Relaxed surfaces of BaPd3Sn (I4mm)

Miller indices refer to the conventional cell with roughly a = 4.5 Å, c = 11.3 Å. A slab's termination, or an adsorbate's site, needn't be the most stable one. Unless it was free, the lattice is the bulk crystal's, which may come from another functional.

A (112) slab (4 Ba, 12 Pd and 4 Sn atoms), relaxed in RPBE with the first 10 atoms held:
20
Lattice="6.4617 0 0 0 6.6102 0 0 0 25.5529" pbc="T T F"
Sn 3.231 1.751 6.594
Ba 0 0.034 7.432
Pd 1.834 3.714 7.677
Pd 4.628 3.714 7.677
Pd 3.231 6.091 7.933
Sn 0 3.19 9.469
Pd 1.615 5.19 10.2
Pd 4.846 5.19 10.2
Ba 3.231 1.69 10.309
Pd 0 0.875 10.766
Sn 3.231 4.919 12.33
Pd 1.5 0.153 13.144
Pd 4.962 0.153 13.144
Ba 0 3.344 13.118
Pd 3.231 2.532 13.43
Sn 0 6.333 15.42
Pd 1.789 1.653 15.575
Pd 4.673 1.653 15.575
Ba 3.231 4.817 16.055
Pd 0 3.807 16.205

A (112) slab with O added as an adsorbate (4 Ba, 1 O, 12 Pd and 4 Sn atoms), relaxed in RPBE with the first 10 atoms held:
21
Lattice="6.4617 0 0 0 6.6102 0 0 0 25.5529" pbc="T T F"
Pd 0 3.822 6.886
Ba 3.231 4.85 7.017
Pd 1.728 1.6 7.408
Pd 4.733 1.6 7.408
Sn 0 6.288 7.844
Pd 3.231 2.455 9.469
Ba 0 3.269 9.925
Pd 1.615 0.159 10.034
Pd 4.846 0.159 10.034
Sn 3.231 4.77 10.766
Pd 0 1.138 12.334
Pd 1.337 5.368 12.461
Pd 5.125 5.368 12.461
Ba 3.231 1.446 13.217
Sn 0 3.377 13.733
Pd 3.231 4.405 14.131
Ba 0 0.115 15.61
O 3.231 0.572 15.643
Pd 1.354 3.569 16.022
Pd 5.108 3.569 16.022
Sn 3.231 2.031 17.026

A (112) slab with O added as an adsorbate (4 Ba, 1 O, 12 Pd and 4 Sn atoms), relaxed in RPBE with the first 10 atoms held:
21
Lattice="6.4617 0 0 0 6.6102 0 0 0 25.5529" pbc="T T F"
Sn 3.231 1.751 6.594
Ba 0 0.034 7.432
Pd 1.834 3.714 7.677
Pd 4.628 3.714 7.677
Pd 3.231 6.091 7.933
Sn 0 3.19 9.469
Pd 1.615 5.19 10.2
Pd 4.846 5.19 10.2
Ba 3.231 1.69 10.309
Pd 0 0.875 10.766
Sn 3.293 4.716 12.442
Pd 1.525 6.599 12.765
Pd 5.219 6.54 13.032
Ba 6.424 3.364 13.228
Pd 3.142 2.189 13.512
Pd 3.291 6.051 14.904
Pd 0.764 0.048 15.337
Pd 4.971 1.504 15.47
O 6.093 3.382 15.879
Ba 1.976 2.871 16.496
Sn 5.302 5.319 16.478

A (112) slab with OH added as an adsorbate (4 Ba, 1 H, 1 O, 12 Pd and 4 Sn atoms), relaxed in RPBE with the first 10 atoms held:
22
Lattice="6.4617 0 0 0 6.6102 0 0 0 25.5529" pbc="T T F"
Sn 3.231 1.751 6.594
Ba 0 0.034 7.432
Pd 1.834 3.714 7.677
Pd 4.628 3.714 7.677
Pd 3.231 6.091 7.933
Sn 0 3.19 9.469
Pd 1.615 5.19 10.2
Pd 4.846 5.19 10.2
Ba 3.231 1.69 10.309
Pd 0 0.875 10.766
Sn 3.254 4.892 12.326
Pd 1.536 0.153 13.066
Pd 4.95 0.169 13.145
Ba 0.019 3.288 13.112
Pd 3.255 2.503 13.41
Sn 0.032 6.266 15.315
Pd 1.777 1.587 15.502
Pd 4.678 1.539 15.605
Pd 0.006 3.811 16.187
Ba 3.233 4.762 16.173
O 4.416 2.92 17.402
H 4.72 2.436 18.184

A (112) slab with OH added as an adsorbate (4 Ba, 1 H, 1 O, 12 Pd and 4 Sn atoms), relaxed in RPBE with the first 10 atoms held:
22
Lattice="6.4617 0 0 0 6.6102 0 0 0 25.5529" pbc="T T F"
Pd 0 3.822 6.886
Ba 3.231 4.85 7.017
Pd 1.728 1.6 7.408
Pd 4.733 1.6 7.408
Sn 0 6.288 7.844
Pd 3.231 2.455 9.469
Ba 0 3.269 9.925
Pd 1.615 0.159 10.034
Pd 4.846 0.159 10.034
Sn 3.231 4.77 10.766
Pd 0.016 0.84 12.301
Ba 3.238 1.665 12.744
Pd 1.562 5.174 12.827
Pd 4.926 5.207 12.784
Sn 0.011 3.104 13.605
Pd 3.198 6.083 15.011
Pd 4.562 3.731 15.248
Pd 1.826 3.691 15.411
Ba 6.443 6.544 15.89
Sn 3.362 1.681 16.419
O 4.922 1.065 17.809
H 5.218 1.839 18.318

A (112) slab (4 Ba, 12 Pd and 4 Sn atoms), relaxed in RPBE with the first 10 atoms held:
20
Lattice="6.4617 0 0 0 6.6102 0 0 0 25.5529" pbc="T T F"
Pd 0 3.822 6.886
Ba 3.231 4.85 7.017
Pd 1.728 1.6 7.408
Pd 4.733 1.6 7.408
Sn 0 6.288 7.844
Pd 3.231 2.455 9.469
Ba 0 3.269 9.925
Pd 1.615 0.159 10.034
Pd 4.846 0.159 10.034
Sn 3.231 4.77 10.766
Pd 0.007 0.828 12.32
Ba 3.239 1.673 12.747
Pd 1.636 5.203 12.878
Pd 4.836 5.201 12.866
Sn 0.007 3.139 13.576
Pd 3.225 6.096 15.143
Pd 1.829 3.711 15.372
Pd 4.625 3.71 15.35
Ba 6.459 0.001 15.668
Sn 3.236 1.761 16.473
